Relaxed structures from a DFT study of these cases:
- solid Cr(CH2SiMe3)4 (CH2SiMe3 has SMILES C[Si](C)(C)[CH2-]); molecular crystal, 2 formula units per primitive cell, an ordered model of a disordered crystal
- gaseous Cr(CH2SiMe3)4 (CH2SiMe3 has SMILES C[Si](C)(C)[CH2-]); 2 formula units per primitive cell, an ordered model of a disordered crystal

They can include metastable forms, forms that only their symmetry keeps from distorting, and reference structures, such as a clean host or a free molecule. Many lattices were held, and may come from another functional.

The crystal (CrSi4C16H44, net moment 4 μB), relaxed in rev-vdW-DF2 with the lattice free:
{"group": "C2/c", "cell": {"a": 17.912, "b": 8.888, "c": 17.642, "beta": 118.26}, "sites": [["C", "8f", 0.0231, 0.2865, 0.0614], ["C", "8f", 0.0658, 0.0369, 0.707], ["C", "8f", 0.0833, 0.3796, 0.7093], ["C", "8f", 0.0833, 0.2136, 0.3437], ["C", "8f", 0.1265, 0.0682, 0.5206], ["C", "8f", 0.158, 0.4019, 0.5091], ["C", "8f", 0.1581, 0.213, 0.883], ["C", "8f", 0.2414, 0.1851, 0.7689], ["Cr", "4e", 0, 0.0814, 0.25], ["H", "8f", 0.017, 0.3282, 0.9998], ["H", "8f", 0.018, 0.3923, 0.6991], ["H", "8f", 0.0194, 0.0725, 0.6411], ["H", "8f", 0.0551, 0.3745, 0.11], ["H", "8f", 0.0649, 0.1874, 0.0801], ["H", "8f", 0.0749, 0.3244, 0.3115], ["H", "8f", 0.0803, 0.381, 0.6454], ["H", "8f", 0.0922, 0.0349, 0.988], ["H", "8f", 0.1003, 0.2306, 0.8892], ["H", "8f", 0.1046, 0.0549, 0.2005], ["H", "8f", 0.1192, 0.0824, 0.5788], ["H", "8f", 0.1198, 0.4792, 0.745], ["H", "8f", 0.135, 0.4908, 0.9743], ["H", "8f", 0.1459, 0.1696, 0.3555], ["H", "8f", 0.164, 0.4165, 0.5739], ["H", "8f", 0.1894, 0.1103, 0.9189], ["H", "8f", 0.1944, 0.0494, 0.5417], ["H", "8f", 0.2014, 0.3079, 0.915], ["H", "8f", 0.217, 0.2208, 0.1942], ["H", "8f", 0.2219, 0.3811, 0.5169], ["H", "8f", 0.2259, 0.4202, 0.1999], ["H", "8f", 0.2349, 0.1875, 0.7035], ["Si", "8f", 0.0845, 0.2404, 0.4504], ["Si", "8f", 0.1357, 0.2007, 0.7676]]}

A free molecule (16 C, 1 Cr, 44 H and 4 Si atoms, net moment 2 μB), relaxed in rev-vdW-DF2:
65
pbc="F F F"
H 4.154 -1.736 0.937
H 2.684 -2.208 1.821
H 3.719 -3.455 1.086
H 2.936 -2.693 -3.067
H 4.309 -2.009 -2.168
H 3.913 -3.739 -2.008
H 0.32 -3.559 -1.541
H 0.31 -3.533 0.24
H 1.397 -4.64 -0.628
H -0.032 -1.575 -3.558
H -0.123 0.203 -3.547
H -1.096 -0.73 -4.706
H -2.603 -3.242 -2.827
H -3.577 -2.245 -3.935
H -4.06 -2.418 -2.229
H -4.095 0.692 -1.974
H -3.573 0.856 -3.666
H -2.653 1.655 -2.37
H 1.27 2.731 2.464
H 2.672 3.643 1.861
H 2.564 1.893 1.574
H -0.246 5.161 -0.777
H 1.042 5.667 0.346
H -0.445 4.913 0.973
H 1.858 3.484 -2.357
H 2.83 2.239 -1.541
H 3.129 3.961 -1.209
H -0.002 -0.734 5.173
H -1.377 0.317 5.597
H 0.112 1.023 4.922
H -1.916 -2.44 3.394
H -2.861 -1.686 2.09
H -3.275 -1.362 3.79
H -1.557 2.403 2.635
H -2.973 1.727 3.472
H -2.751 1.437 1.733
H 1.513 -0.348 -1.948
H 2.437 0.132 -0.495
H -1.379 -2.032 -0.415
H -2.409 -0.631 -0.001
H -0.458 1.946 -1.485
H -1.203 2.178 0.123
H 0.43 -1.446 1.981
H 1.07 0.202 2.24
C 3.307 -2.442 0.943
C 3.478 -2.731 -2.109
C 0.959 -3.628 -0.645
C -0.716 -0.718 -3.671
C -3.195 -2.316 -2.903
C -3.212 0.742 -2.632
C 1.975 2.823 1.622
C 0.286 4.889 0.149
C 2.341 3.216 -1.403
C -0.569 0.158 4.864
C -2.436 -1.516 3.092
C -2.219 1.523 2.694
C 1.675 -0.581 -0.877
C -1.588 -0.973 -0.666
C -0.256 1.921 -0.393
C 0.169 -0.368 1.936
Si 2.331 -2.333 -0.664
Si -2.155 -0.807 -2.454
Si 1.083 3.185 -0.001
Si -1.259 -0.045 3.119
Cr 0 0 0

A free molecule (16 C, 1 Cr, 44 H and 4 Si atoms, net moment 2 μB), relaxed in rev-vdW-DF2:
65
pbc="F F F"
H 4.056 -0.122 1.759
H 2.724 0.579 2.708
H 3.828 -0.597 3.457
H 2.629 -4.191 1.525
H 4.031 -3.196 1.069
H 3.731 -3.577 2.783
H 0.2 -2.898 3.024
H 0.275 -1.189 3.522
H 1.369 -2.381 4.259
H -0.871 -3.924 -0.528
H -0.807 -2.814 -1.918
H -2.069 -4.064 -1.832
H -3.237 -3.82 1.478
H -4.391 -3.922 0.125
H -4.514 -2.594 1.306
H -4.4 -0.54 -1.025
H -4.284 -1.883 -2.184
H -3.079 -0.575 -2.215
H 0.065 1.617 -4.791
H 1.701 2.321 -4.746
H 0.404 3.015 -3.745
H 2.942 -0.445 -4.031
H 1.313 -1.149 -4.152
H 2.287 -1.407 -2.686
H 2.205 2.692 -1.222
H 3.457 2.04 -2.302
H 2.97 1.128 -0.855
H -2.849 2.005 -0.045
H -3.262 3.512 0.806
H -3.04 2.008 1.725
H -0.38 3.517 -1.349
H 0.748 4.4 -0.291
H -0.926 4.966 -0.477
H -0.999 3.525 3.531
H -1.28 4.996 2.568
H 0.377 4.385 2.802
H 1.004 -2.307 -0.149
H 2.224 -1.019 -0.361
H -1.367 -1.497 1.716
H -2.399 -0.169 1.114
H -0.746 -0.421 -2.273
H -1.001 1.263 -1.736
H 0.18 1.108 2.296
H 1.315 1.781 1.088
C 3.296 -0.344 2.526
C 3.242 -3.326 1.827
C 0.884 -2.083 3.314
C -1.489 -3.343 -1.233
C -3.805 -3.224 0.746
C -3.693 -1.202 -1.55
C 0.821 2.071 -4.131
C 2.026 -0.669 -3.461
C 2.594 1.765 -1.671
C -2.66 2.59 0.87
C -0.296 4.065 -0.397
C -0.67 4.081 2.638
C 1.422 -1.386 0.311
C -1.715 -0.981 0.798
C -0.264 0.435 -1.76
C 0.256 1.503 1.26
Si 2.187 -1.769 1.988
Si -2.651 -2.172 -0.315
Si 1.288 0.901 -2.726
Si -0.837 3.028 1.081
Cr -0.07 -0.095 0.137
